Relaxed surfaces of Hf6PtAl2 (P-62m)

Miller indices refer to the conventional cell with roughly a = 7.9 Å, c = 3.3 Å. A slab's termination, or an adsorbate's site, needn't be the most stable one. Unless it was free, the lattice is the bulk crystal's, which may come from another functional.

A (0001) slab (6 Al, 18 Hf and 3 Pt atoms), relaxed in r2SCAN with the first 14 atoms held:
27
Lattice="7.9188 0 0 -3.9594 6.8579 0 0 0 23.3495" pbc="T T F"
Hf 2.271 0 6.351
Hf -1.135 1.967 6.351
Hf 2.824 4.891 6.351
Al 3.959 2.286 6.481
Al 0 4.572 6.481
Pt 0 0 7.632
Hf 4.82 0 7.964
Hf 1.549 2.683 7.964
Hf -2.41 4.175 7.964
Hf 2.114 0 9.59
Hf -1.057 1.83 9.59
Al 3.959 2.286 9.59
Al 0 4.572 9.59
Hf 2.903 5.028 9.59
Pt 0 0 11.212
Hf 4.754 0 11.309
Hf 1.583 2.741 11.309
Hf -2.377 4.117 11.309
Hf 2.098 0 12.928
Hf -1.049 1.817 12.928
Hf 2.91 5.041 12.928
Al 3.959 2.286 12.996
Al 0 4.572 12.996
Hf 4.917 0 14.415
Hf 1.501 2.6 14.415
Hf -2.458 4.258 14.415
Pt 0 0 14.622

A (0001) slab with CO added as an adsorbate (6 Al, 1 C, 18 Hf, 1 O and 3 Pt atoms), relaxed in r2SCAN with the first 13 atoms held:
29
Lattice="7.9188 0 0 -3.9594 6.8579 0 0 0 23.3495" pbc="T T F"
Pt 0 0 6.252
Hf 4.913 0 6.458
Hf 1.503 2.603 6.458
Hf -2.457 4.255 6.458
Hf 2.113 0 7.93
Hf -1.056 1.83 7.93
Al 3.959 2.286 7.891
Al 0 4.572 7.891
Hf 2.903 5.028 7.93
Pt 0 0 9.59
Hf 4.76 0 9.59
Hf 1.579 2.735 9.59
Hf -2.38 4.123 9.59
Al 3.961 2.323 11.14
Al -0.007 4.537 11.218
Hf 2.906 5.096 11.327
Hf -1.891 6.841 11.279
Hf -0.995 1.785 11.386
Hf 4.748 0.097 12.748
Hf 1.711 2.555 12.96
Hf 5.331 4.15 12.967
Pt -3.788 6.817 13.313
Al -0.079 4.353 14.059
Hf 6.623 1.722 14.669
Al 3.9 2.411 14.695
Hf 2.474 5.334 14.738
Hf -1.459 6.806 14.658
C 4.754 0.528 15.037
O 5.874 0.113 15.928

A (0001) slab with CO added as an adsorbate (6 Al, 1 C, 18 Hf, 1 O and 3 Pt atoms), relaxed in r2SCAN with the first 14 atoms held:
29
Lattice="7.9188 0 0 -3.9594 6.8579 0 0 0 23.3495" pbc="T T F"
Hf 2.271 0 6.351
Hf -1.135 1.967 6.351
Hf 2.824 4.891 6.351
Al 3.959 2.286 6.481
Al 0 4.572 6.481
Pt 0 0 7.632
Hf 4.82 0 7.964
Hf 1.549 2.683 7.964
Hf -2.41 4.175 7.964
Hf 2.114 0 9.59
Hf -1.057 1.83 9.59
Al 3.959 2.286 9.59
Al 0 4.572 9.59
Hf 2.903 5.028 9.59
Pt 0.007 0.009 11.228
Hf 1.503 2.77 11.252
Hf -2.293 4.144 11.303
Hf 0.777 6.778 11.3
Al 3.94 2.288 12.601
Hf -0.994 1.788 12.919
Hf 2.893 5.073 12.897
Hf -1.945 6.79 12.966
Al -0.011 4.554 13.223
Hf 4.782 0.373 14.495
Hf 5.079 3.941 14.541
Hf 1.991 2.618 14.589
Pt 3.896 6.842 14.647
C 4.068 2.05 15.417
O 3.552 3.161 15.983

A (0001) slab with CO added as an adsorbate (6 Al, 1 C, 18 Hf, 1 O and 3 Pt atoms), relaxed in r2SCAN with the first 14 atoms held:
29
Lattice="7.9188 0 0 -3.9594 6.8579 0 0 0 23.3495" pbc="T T F"
Hf 2.271 0 6.351
Hf -1.135 1.967 6.351
Hf 2.824 4.891 6.351
Al 3.959 2.286 6.481
Al 0 4.572 6.481
Pt 0 0 7.632
Hf 4.82 0 7.964
Hf 1.549 2.683 7.964
Hf -2.41 4.175 7.964
Hf 2.114 0 9.59
Hf -1.057 1.83 9.59
Al 3.959 2.286 9.59
Al 0 4.572 9.59
Hf 2.903 5.028 9.59
Pt 7.914 0.003 11.218
Hf 1.575 2.73 11.234
Hf 5.547 4.098 11.298
Hf 0.8 6.856 11.313
Al 3.979 2.272 12.916
Al -0.02 4.567 12.949
Hf 2.904 5.052 12.911
Hf -1.872 6.84 12.924
Hf -0.994 1.819 13.013
Hf 4.879 0.008 14.39
Hf 5.411 4.214 14.44
Hf 1.54 2.567 14.599
Pt 4.01 6.72 14.673
C -0.607 3.158 14.81
O 0.205 3.356 15.879

A (0001) slab (6 Al, 18 Hf and 3 Pt atoms), relaxed in r2SCAN with the first 13 atoms held:
27
Lattice="7.9188 0 0 -3.9594 6.8579 0 0 0 23.3495" pbc="T T F"
Pt 0 0 6.252
Hf 4.913 0 6.458
Hf 1.503 2.603 6.458
Hf -2.457 4.255 6.458
Hf 2.113 0 7.93
Hf -1.056 1.83 7.93
Al 3.959 2.286 7.891
Al 0 4.572 7.891
Hf 2.903 5.028 7.93
Pt 0 0 9.59
Hf 4.76 0 9.59
Hf 1.579 2.735 9.59
Hf -2.38 4.123 9.59
Al 3.959 2.286 11.187
Al 0 4.572 11.195
Hf 2.048 0.001 11.33
Hf -1.023 1.773 11.331
Hf 2.935 5.085 11.331
Hf 4.8 0.003 12.895
Hf 1.563 2.698 12.895
Hf 5.515 4.155 12.894
Pt -3.957 6.857 13.294
Al 3.961 2.286 14.39
Al -0.001 4.571 14.376
Hf -1.142 1.981 14.54
Hf 2.813 4.877 14.539
Hf -1.67 6.856 14.541
